Relaxed structures: In0.4375Ga0.5625As/Al0.375Ga0.625As0.75Sb0.25 on GaAs(001)

Each layer is strained to the substrate's lattice, and an alloy is one quasirandom cell.

A superlattice of the two layers (Al11As43Ga27In10Sb5), relaxed in r2SCAN:
96
Lattice="7.9917 0 0 0 7.9917 0 0 0 35.7386" pbc="T T T"
In 7.975 7.978 0.723
Ga 4.037 4.007 0.777
In 7.942 4.008 0.759
Ga 4.009 7.979 0.788
As 2.091 4.077 2.221
As 5.917 0.007 2.331
As 5.89 3.991 2.345
As 2.072 7.911 2.257
Ga 2.044 5.976 3.733
Ga 5.949 5.99 3.747
In 2.034 2.015 3.786
Ga 5.939 2.005 3.77
As 0.001 5.919 5.105
As 7.875 2.089 5.235
As 3.997 5.996 5.226
As 4.099 1.991 5.355
Ga 4.022 4.032 6.697
Ga 7.944 4.045 6.687
Ga 4.036 7.951 6.709
In 7.955 7.959 6.721
As 1.999 4.003 8.054
As 2.112 0.005 8.158
As 5.969 4.103 8.178
As 5.88 7.893 8.282
In 2.079 2.031 9.757
In 5.931 2.029 9.769
In 2.063 5.971 9.754
Ga 5.928 5.971 9.759
As 7.889 5.994 11.162
As 0.014 1.996 11.288
As 4.098 5.973 11.399
As 4.001 2.013 11.528
In 7.966 4.038 12.847
Ga 4.026 4.033 12.902
In 7.95 7.947 12.857
Ga 4.04 7.951 12.884
As 2.086 7.871 14.338
As 5.915 4 14.434
As 2.08 4.108 14.357
As 5.907 7.989 14.473
In 2.022 1.987 15.847
Ga 5.95 2.027 15.869
Ga 2.034 5.995 15.887
Ga 5.962 5.966 15.873
As 7.887 2.012 17.344
As 7.98 5.978 17.276
As 4.085 2.012 17.421
As 4.01 5.978 17.353
Al 7.869 7.977 18.701
Ga 4.003 4.009 18.829
Ga 7.983 4.008 18.772
Al 4.113 7.976 18.763
As 1.979 4.001 20.243
As 6.013 4.014 20.232
Sb 1.975 7.985 20.237
As 6.013 7.973 20.284
Al 6.011 2.027 21.662
Al 6.01 5.964 21.698
Ga 1.979 2.078 21.761
Al 1.977 5.898 21.784
As 4.025 2.037 23.107
As 4.021 5.955 23.124
As 7.958 2.036 23.169
As 7.962 5.957 23.187
Ga 4.064 0.006 24.483
Ga 7.907 0.006 24.562
Ga 4.005 3.989 24.589
Ga 7.979 3.991 24.663
As 5.951 0.003 26.034
As 5.958 3.995 26.04
Sb 2.026 0.002 26.065
As 2.033 3.996 26.059
Ga 5.926 2.02 27.465
Al 5.905 5.976 27.457
Ga 2.094 2.095 27.582
Ga 2.09 5.9 27.588
As 4.046 2.033 29.025
As 4.046 5.954 29.036
Sb 7.969 2.028 29.073
Sb 7.96 5.955 29.077
Al 4.082 0.003 30.403
Ga 4.029 3.987 30.532
Al 7.876 7.99 30.671
Ga 7.979 3.989 30.761
As 5.892 0.008 32.059
As 2.076 3.997 32.067
As 5.925 3.988 32.093
Sb 2.069 7.988 32.056
Al 5.927 1.994 33.518
Al 5.925 5.998 33.488
Ga 2.074 2.079 33.589
Al 2.071 5.897 33.602
As 7.976 2.015 34.848
As 7.959 5.974 34.816
As 4.022 2.005 35.094
As 4.04 5.986 35.068
